Relaxed structures: Fm-3m Cu(110) on P4/mmm FeNi(100)

1 cell of Cu(110) on 1 of FeNi(100), with [1-10] along [010]; the film is strained by −0.9% and −1.0% in the plane and +1.0% along its normal. The learned potential PET-MAD placed the film on the substrate, for up to three pairs of terminations. DFT then relaxed up to 6 Å on each side of the interface, with the rest of the substrate held and the rest of the film rigid, and the same atoms of each slab alone.

The interface (10 Cu, 5 Fe and 5 Ni atoms), relaxed in r2SCAN+rVV10:
20
Lattice="2.4979 0 0 0 3.5357 0 0 0 38.4" pbc="T T F"
Ni 0 1.768 7.309
Fe 1.249 0 8.558
Ni 0 1.768 9.807
Fe 1.249 0 11.056
Ni 0 1.768 12.305
Fe 1.249 0 13.554
Ni 0 1.768 14.807
Fe 1.249 3.535 16.037
Ni 0 1.767 17.314
Fe 1.25 3.535 18.506
Cu 0.002 1.768 19.85
Cu 1.253 0 21.096
Cu 0.007 1.768 22.374
Cu 1.259 0 23.633
Cu 0.01 1.768 24.899
Cu 1.259 0 26.174
Cu 0.01 1.768 27.422
Cu 1.264 0.001 28.67
Cu 0.014 1.766 29.968
Cu 1.262 3.534 31.123

The slab of P4/mmm FeNi(100) alone (5 Fe and 5 Ni atoms), relaxed in r2SCAN+rVV10:
10
Lattice="2.4979 0 0 0 3.5357 0 0 0 25.6" pbc="T T F"
Ni 0 1.768 7.18
Fe 1.249 0 8.429
Ni 0 1.768 9.678
Fe 1.249 0 10.927
Ni 0 1.768 12.175
Fe 1.25 0 13.415
Ni 0.001 1.768 14.679
Fe 1.251 0.001 15.932
Ni 0.002 1.769 17.219
Fe 1.251 0.001 18.317

The strained slab of Fm-3m Cu(110) alone (10 Cu atoms), relaxed in r2SCAN+rVV10:
10
Lattice="2.4979 0 0 0 3.5357 0 0 0 25.6" pbc="T T F"
Cu 0.014 1.769 7.169
Cu 1.263 0.001 8.322
Cu 0.015 1.769 9.627
Cu 1.262 0.002 10.885
Cu 0.011 1.77 12.155
Cu 1.258 0.002 13.43
Cu 0.01 1.77 14.678
Cu 1.263 0.002 15.927
Cu 0.013 1.768 17.225
Cu 1.261 0 18.38

The interface (10 Cu, 5 Fe and 5 Ni atoms), relaxed in r2SCAN+rVV10:
20
Lattice="2.4979 0 0 0 3.5357 0 0 0 38.4" pbc="T T F"
Fe 1.249 0 7.345
Ni 0 1.768 8.594
Fe 1.249 0 9.843
Ni 0 1.768 11.092
Fe 1.249 0 12.341
Ni 0.001 1.769 13.59
Fe 1.25 0.002 14.818
Ni 0.002 1.771 16.081
Fe 1.251 0.004 17.349
Ni 0.002 1.773 18.561
Cu 1.251 0.006 19.851
Cu 0.001 1.775 21.089
Cu 1.248 0.008 22.366
Cu 2.496 1.777 23.622
Cu 1.245 0.009 24.897
Cu 2.494 1.777 26.17
Cu 1.245 0.009 27.419
Cu 0.001 1.778 28.667
Cu 1.249 0.008 29.965
Cu 2.497 1.775 31.12

The slab of P4/mmm FeNi(100) alone (5 Fe and 5 Ni atoms), relaxed in r2SCAN+rVV10:
10
Lattice="2.4979 0 0 0 3.5357 0 0 0 25.6" pbc="T T F"
Fe 1.249 0 7.18
Ni 0 1.768 8.429
Fe 1.249 0 9.678
Ni 0 1.768 10.927
Fe 1.249 0 12.175
Ni 0 1.768 13.428
Fe 1.249 0 14.667
Ni 0 1.768 15.934
Fe 1.249 0 17.241
Ni 0 1.768 18.353
